Relaxed structures: P-3m1 BaMg2As2(0001) on P-3m1 La2O3(0001)

3 cells of BaMg2As2(0001) on 4 of La2O3(0001), with [01-10] along [11-20]; the film is strained by +1.4% and +1.4% in the plane and −0.7% along its normal. The learned potential PET-MAD placed the film on the substrate, for up to three pairs of terminations. DFT then relaxed up to 6 Å on each side of the interface, with the rest of the substrate held and the rest of the film rigid, and the same atoms of each slab alone.

The interface (18 As, 9 Ba, 24 La, 18 Mg and 36 O atoms), relaxed in r2SCAN+rVV10:
105
Lattice="7.8482 0 0 -3.9241 6.7967 0 0 0 53.76" pbc="T T F"
O -0.001 2.262 7.118
O 3.923 2.262 7.118
O -1.963 5.66 7.118
O 1.961 5.66 7.118
La 1.959 1.127 7.747
La 5.883 1.127 7.747
La -0.003 4.525 7.747
La 3.921 4.525 7.747
O 0.003 0.007 9.281
O 3.927 0.007 9.281
O -1.959 3.405 9.281
O 1.965 3.405 9.281
La -0.003 2.263 10.776
La 3.921 2.263 10.776
La -1.965 5.662 10.776
La 1.959 5.662 10.776
O 1.964 1.134 11.449
O 5.888 1.134 11.449
O 0.002 4.532 11.449
O 3.926 4.532 11.449
O 0 2.266 13.215
O 3.924 2.266 13.215
O -1.962 5.664 13.215
O 1.962 5.664 13.215
La 1.962 1.133 13.873
La 5.886 1.133 13.873
La 0 4.531 13.873
La 3.924 4.531 13.873
O 0 0 15.364
O 3.924 0 15.364
O -1.962 3.398 15.364
O 1.962 3.398 15.364
La 0 2.266 16.854
La 3.924 2.266 16.854
La -1.962 5.664 16.854
La 1.962 5.664 16.854
O 1.962 1.133 17.512
O 5.886 1.133 17.512
O 0 4.531 17.512
O 3.924 4.531 17.512
O -1.962 5.664 19.187
O -0.009 2.243 19.385
O 3.949 2.268 19.385
O 1.947 5.683 19.385
La 1.987 1.073 19.965
La 5.886 1.133 20.038
La -0.064 4.539 19.965
La 3.964 4.582 19.965
O -2.157 3.748 21.495
O -0.207 6.451 21.496
O -3.523 6.79 21.497
O 1.963 3.396 21.713
O 5.885 1.132 22.502
La 0.148 2.062 23.012
La 4.025 2.493 23.011
La 1.714 5.637 23.012
La -1.961 5.662 23.058
O 2.264 1.154 23.826
O -0.129 4.256 23.825
O 3.753 4.778 23.825
Mg 2.899 1.102 25.731
Mg -0.489 3.732 25.731
Mg 3.481 5.352 25.731
As 5.888 1.129 25.832
As 1.964 3.395 26.701
As -1.961 5.661 26.688
Ba 0.589 1.138 28.6
Ba 4.605 3.332 28.6
Ba 0.697 5.713 28.6
As 3.272 1.129 30.695
As -0.652 3.395 30.695
As 3.272 5.66 30.695
Mg 5.887 1.128 31.487
Mg 1.963 3.394 31.487
Mg -1.961 5.659 31.487
Mg 3.27 1.127 33.38
Mg -0.654 3.393 33.38
Mg 3.27 5.659 33.38
As 5.887 1.128 34.173
As 1.963 3.393 34.173
As -1.961 5.659 34.173
Ba 0.655 1.128 36.271
Ba 4.579 3.394 36.271
Ba 0.655 5.659 36.271
As 3.272 1.129 38.367
As -0.652 3.395 38.367
As 3.272 5.66 38.367
Mg 5.887 1.128 39.159
Mg 1.963 3.394 39.159
Mg -1.961 5.659 39.159
Mg 3.27 1.127 41.052
Mg -0.654 3.393 41.052
Mg 3.27 5.659 41.052
As 5.887 1.128 41.845
As 1.963 3.393 41.845
As -1.961 5.659 41.845
Ba 0.653 1.131 43.928
Ba 4.577 3.396 43.928
Ba 0.653 5.662 43.928
As 3.265 1.127 46.098
As -0.659 3.392 46.098
As 3.265 5.658 46.098
Mg 5.88 1.127 46.658
Mg 1.956 3.393 46.658
Mg -1.968 5.658 46.658

The strained slab of P-3m1 BaMg2As2(0001) alone (18 As, 9 Ba and 18 Mg atoms), relaxed in r2SCAN+rVV10:
45
Lattice="7.8482 0 0 -3.9241 6.7967 0 0 0 34.56" pbc="T T F"
Mg 3.272 1.126 6.894
Mg -0.653 3.391 6.894
Mg 3.271 5.657 6.894
As 5.888 1.123 7.451
As 1.964 3.388 7.451
As -1.96 5.654 7.451
Ba 0.656 1.125 9.621
Ba 4.58 3.391 9.621
Ba 0.656 5.657 9.621
As 3.273 1.127 11.704
As -0.651 3.392 11.704
As 3.273 5.658 11.704
Mg 5.888 1.125 12.496
Mg 1.964 3.391 12.496
Mg -1.96 5.657 12.496
Mg 3.271 1.125 14.389
Mg -0.653 3.39 14.389
Mg 3.271 5.656 14.389
As 5.888 1.125 15.182
As 1.964 3.391 15.182
As -1.96 5.657 15.182
Ba 0.656 1.126 17.279
Ba 4.58 3.391 17.279
Ba 0.656 5.657 17.279
As 3.273 1.127 19.376
As -0.651 3.392 19.376
As 3.273 5.658 19.376
Mg 5.888 1.125 20.168
Mg 1.964 3.391 20.168
Mg -1.96 5.657 20.168
Mg 3.271 1.125 22.061
Mg -0.653 3.39 22.061
Mg 3.271 5.656 22.061
As 5.888 1.125 22.854
As 1.964 3.391 22.854
As -1.96 5.657 22.854
Ba 0.654 1.128 24.937
Ba 4.578 3.394 24.937
Ba 0.654 5.659 24.937
As 3.266 1.124 27.107
As -0.658 3.39 27.107
As 3.266 5.655 27.107
Mg 5.881 1.125 27.666
Mg 1.957 3.39 27.666
Mg -1.967 5.656 27.666
